Relaxed crystal structures

Cs2SiTe3 (C2/m), relaxed in r2SCAN+rVV10:
{"group": "C2/m", "cell": {"a": 14.718, "b": 7.798, "c": 10.784, "beta": 122.36}, "sites": [["Cs", "4i", 0.2023, 0, 0.8267], ["Cs", "4i", 0.4103, 0, 0.6355], ["Si", "4i", 0.1142, 0, 0.1829], ["Te", "4i", 0.2972, 0, 0.2299], ["Te", "4i", 0.1019, 0, 0.4015], ["Te", "4g", 0, 0.2419, 0]]}

Cs2SiTe3 (C2/m), relaxed in PBEsol:
{"group": "C2/m", "cell": {"a": 14.916, "b": 7.735, "c": 10.851, "beta": 123.57}, "sites": [["Cs", "4i", 0.196, 0, 0.8237], ["Cs", "4i", 0.4119, 0, 0.6326], ["Si", "4i", 0.1151, 0, 0.1815], ["Te", "4i", 0.2964, 0, 0.2277], ["Te", "4i", 0.107, 0, 0.4019], ["Te", "4g", 0, 0.2453, 0]]}

CsRbTe3 (Cmc21), relaxed in r2SCAN+rVV10:
{"group": "Cmc2_1", "cell": {"a": 8.455, "b": 12.009, "c": 8.418}, "sites": [["Cs", "4a", 0, 0.9092, 0.086], ["Rb", "4a", 0, 0.5883, 0.3038], ["Te", "4a", 0, 0.2204, 0.1474], ["Te", "8b", 0.2566, 0.162, -0.0485]]}

CsGaTe2 (C2/c), relaxed in r2SCAN+rVV10:
{"group": "C2/c", "cell": {"a": 8.016, "b": 13.099, "c": 6.695, "beta": 115.52}, "sites": [["Cs", "4e", 0, 0.3681, 0.25], ["Ga", "4e", 0, 0.9968, 0.25], ["Te", "8f", 0.1892, 0.1148, 0.1036]]}

Cs2HgSiTe4 (P2/c), relaxed in r2SCAN+rVV10:
{"group": "P2/n", "cell": {"a": 7.87, "b": 13.102, "c": 6.99, "beta": 115.29}, "sites": [["Cs", "2e", 0.75, 0.1155, 0.75], ["Cs", "2f", 0.75, 0.3796, 0.25], ["Hg", "2e", 0.75, 0.7296, 0.75], ["Si", "2f", 0.75, 0.7443, 0.25], ["Te", "4g", 0.9307, 0.859, 0.562], ["Te", "4g", 0.5457, 0.6295, 0.3584]]}

Cs2MgSiTe4 (P2/c), relaxed in r2SCAN+rVV10:
{"group": "P2/n", "cell": {"a": 8.069, "b": 13.219, "c": 6.685, "beta": 113.8}, "sites": [["Cs", "2e", 0.75, 0.1131, 0.75], ["Cs", "2f", 0.75, 0.3844, 0.25], ["Mg", "2e", 0.75, 0.7367, 0.75], ["Si", "2f", 0.75, 0.744, 0.25], ["Te", "4g", 0.9367, 0.8557, 0.5681], ["Te", "4g", 0.5503, 0.6325, 0.3681]]}

Cs2HgSiTe4 (P-1), relaxed in r2SCAN+rVV10:
{"group": "P-1", "cell": {"a": 6.99, "b": 7.861, "c": 12.883, "alpha": 90.91, "beta": 94.99, "gamma": 112.77}, "sites": [["Cs", "2i", 0.2248, 0.2001, 0.3798], ["Cs", "2i", 0.2506, 0.7398, 0.8942], ["Hg", "2i", 0.197, 0.705, 0.2688], ["Si", "2i", 0.3076, 0.2909, 0.7499], ["Te", "2i", 0.0342, 0.1378, 0.8706], ["Te", "2i", 0.1584, 0.4623, 0.6221], ["Te", "2i", 0.3621, 0.4973, 0.1432], ["Te", "2i", 0.3949, 0.0568, 0.6479]]}

Cs2TiTe3 (C2/m), relaxed in r2SCAN+rVV10:
{"group": "C2/m", "cell": {"a": 14.876, "b": 7.862, "c": 10.846, "beta": 121.53}, "sites": [["Cs", "4i", 0.1955, 0, 0.8235], ["Cs", "4i", 0.4086, 0, 0.6336], ["Ti", "4i", 0.1125, 0, 0.1765], ["Te", "4i", 0.3012, 0, 0.2304], ["Te", "4i", 0.1077, 0, 0.4079], ["Te", "4g", 0, 0.2549, 0]]}

CsTlTe2 (C2/c), relaxed in r2SCAN+rVV10:
{"group": "C2/c", "cell": {"a": 12.526, "b": 12.521, "c": 18.301, "beta": 101.6}, "sites": [["Cs", "8f", 0.0361, 0.1966, 0.3995], ["Cs", "8f", 0.2151, 0.4399, 0.1155], ["Tl", "8f", 0.097, 0.1733, 0.6619], ["Tl", "8f", 0.1526, 0.4259, 0.831], ["Te", "4e", 0, 0.4269, 0.25], ["Te", "4e", 0, 0.9718, 0.25], ["Te", "8f", 0.0703, 0.2917, 0.9325], ["Te", "8f", 0.1876, 0.0386, 0.5631], ["Te", "8f", 0.2309, 0.1979, 0.2585]]}

CsGaTe2 (C2/c), relaxed in r2SCAN+rVV10:
{"group": "C2/c", "cell": {"a": 11.857, "b": 11.857, "c": 17.959, "beta": 99.5}, "sites": [["Cs", "8f", 0.0375, 0.1872, 0.4001], ["Cs", "8f", 0.2143, 0.4375, 0.1067], ["Ga", "8f", 0.1038, 0.1887, 0.6703], ["Ga", "8f", 0.1438, 0.4364, 0.8291], ["Te", "4e", 0, 0.426, 0.25], ["Te", "4e", 0, 0.9486, 0.25], ["Te", "8f", 0.0434, 0.313, 0.9213], ["Te", "8f", 0.2077, 0.0621, 0.5802], ["Te", "8f", 0.2388, 0.1876, 0.2503]]}

Cs2NaTaTe4 (P-1), relaxed in r2SCAN+rVV10:
{"group": "P-1", "cell": {"a": 7.084, "b": 8.121, "c": 12.883, "alpha": 90.29, "beta": 94.34, "gamma": 111.46}, "sites": [["Cs", "2i", 0.2225, 0.1955, 0.38], ["Cs", "2i", 0.2507, 0.7438, 0.8965], ["Na", "2i", 0.1929, 0.7003, 0.2995], ["Ta", "2i", 0.3172, 0.292, 0.7461], ["Te", "2i", 0.0324, 0.149, 0.8699], ["Te", "2i", 0.2106, 0.4899, 0.6122], ["Te", "2i", 0.3546, 0.5022, 0.144], ["Te", "2i", 0.3776, 0.0369, 0.6447]]}

Cs2HgSiTe4 (P-1), relaxed in r2SCAN+rVV10:
{"group": "P-1", "cell": {"a": 7.019, "b": 7.889, "c": 25.914, "alpha": 86.17, "beta": 84.42, "gamma": 65.15}, "sites": [["Cs", "2i", 0.016, 0.2213, 0.0603], ["Cs", "2i", 0.1026, 0.311, 0.6891], ["Cs", "2i", 0.2936, 0.7499, 0.4458], ["Cs", "2i", 0.4445, 0.2564, 0.1898], ["Hg", "2i", 0.1132, 0.8018, 0.6324], ["Hg", "2i", 0.456, 0.7441, 0.1273], ["Si", "2i", 0.044, 0.2586, 0.875], ["Si", "2i", 0.3858, 0.2014, 0.3744], ["Te", "2i", 0.0648, 0.9144, 0.1872], ["Te", "2i", 0.0646, 0.3631, 0.4349], ["Te", "2i", 0.1768, 0.4697, 0.8195], ["Te", "2i", 0.2776, 0.5726, 0.0641], ["Te", "2i", 0.3182, 0.003, 0.5706], ["Te", "2i", 0.2857, 0.0224, 0.3119], ["Te", "2i", 0.339, 0.0511, 0.9303], ["Te", "2i", 0.5061, 0.4267, 0.322]]}

Cs2NaTaTe4 (C2/c), relaxed in r2SCAN+rVV10:
{"group": "C2/c", "cell": {"a": 14.746, "b": 7.216, "c": 14.979, "beta": 118.83}, "sites": [["Cs", "8f", 0.1638, 0.1637, 0.1116], ["Na", "4e", 0, 0.3759, 0.25], ["Ta", "4e", 0, 0.8701, 0.25], ["Te", "8f", 0.0627, 0.3317, 0.6445], ["Te", "8f", 0.1539, 0.0766, 0.3771]]}

Cs2NaTaTe4 (Fddd), relaxed in r2SCAN+rVV10:
{"group": "Fddd", "origin": 1, "cell": {"a": 7.174, "b": 14.804, "c": 26.26}, "sites": [["Cs", "16g", 0, 0, 0.1816], ["Na", "8b", 0, 0, 0.5], ["Ta", "8a", 0, 0, 0], ["Te", "32h", 0.7944, 0.1031, 0.0585]]}

Cs2NaTaTe4 (P42/nnm), relaxed in r2SCAN+rVV10:
{"group": "P4_2/nnm", "origin": 1, "cell": {"a": 6.635, "c": 15.158}, "sites": [["Cs", "4f", 0.75, 0.75, 0.75], ["Na", "2b", 0, 0, 0.5], ["Ta", "2a", 0, 0, 0], ["Te", "8m", 0.2225, 0.2225, 0.1033]]}

Cs2NaTaTe4 (I-42m), relaxed in r2SCAN+rVV10:
{"group": "I-42m", "cell": {"a": 9.165, "c": 7.728}, "sites": [["Cs", "4c", 0, 0.5, 0], ["Na", "2a", 0, 0, 0], ["Ta", "2b", 0, 0, 0.5], ["Te", "8i", 0.1632, 0.1632, 0.2993]]}

Cs2SiTe3 (C2/m), relaxed in r2SCAN+rVV10:
{"group": "C2/m", "cell": {"a": 12.935, "b": 8.175, "c": 10.326, "beta": 88.22}, "sites": [["Cs", "4i", 0.6302, 0, 0.1189], ["Cs", "4i", 0.158, 0, 0.4268], ["Si", "4i", 0.9397, 0, 0.1561], ["Te", "4i", 0.1301, 0, 0.0755], ["Te", "8j", 0.8983, 0.2574, 0.2689]]}

Cs2SiTe3 (P42/m), relaxed in r2SCAN+rVV10:
{"group": "P4_2/m", "cell": {"a": 11.966, "c": 7.808}, "sites": [["Cs", "4j", 0.2305, 0.9553, 0], ["Cs", "4j", 0.3318, 0.325, 0], ["Si", "4j", 0.929, 0.3738, 0], ["Te", "4j", 0.0345, 0.1975, 0], ["Te", "4j", 0.7225, 0.3577, 0], ["Te", "4i", 0, 0.5, 0.2439]]}
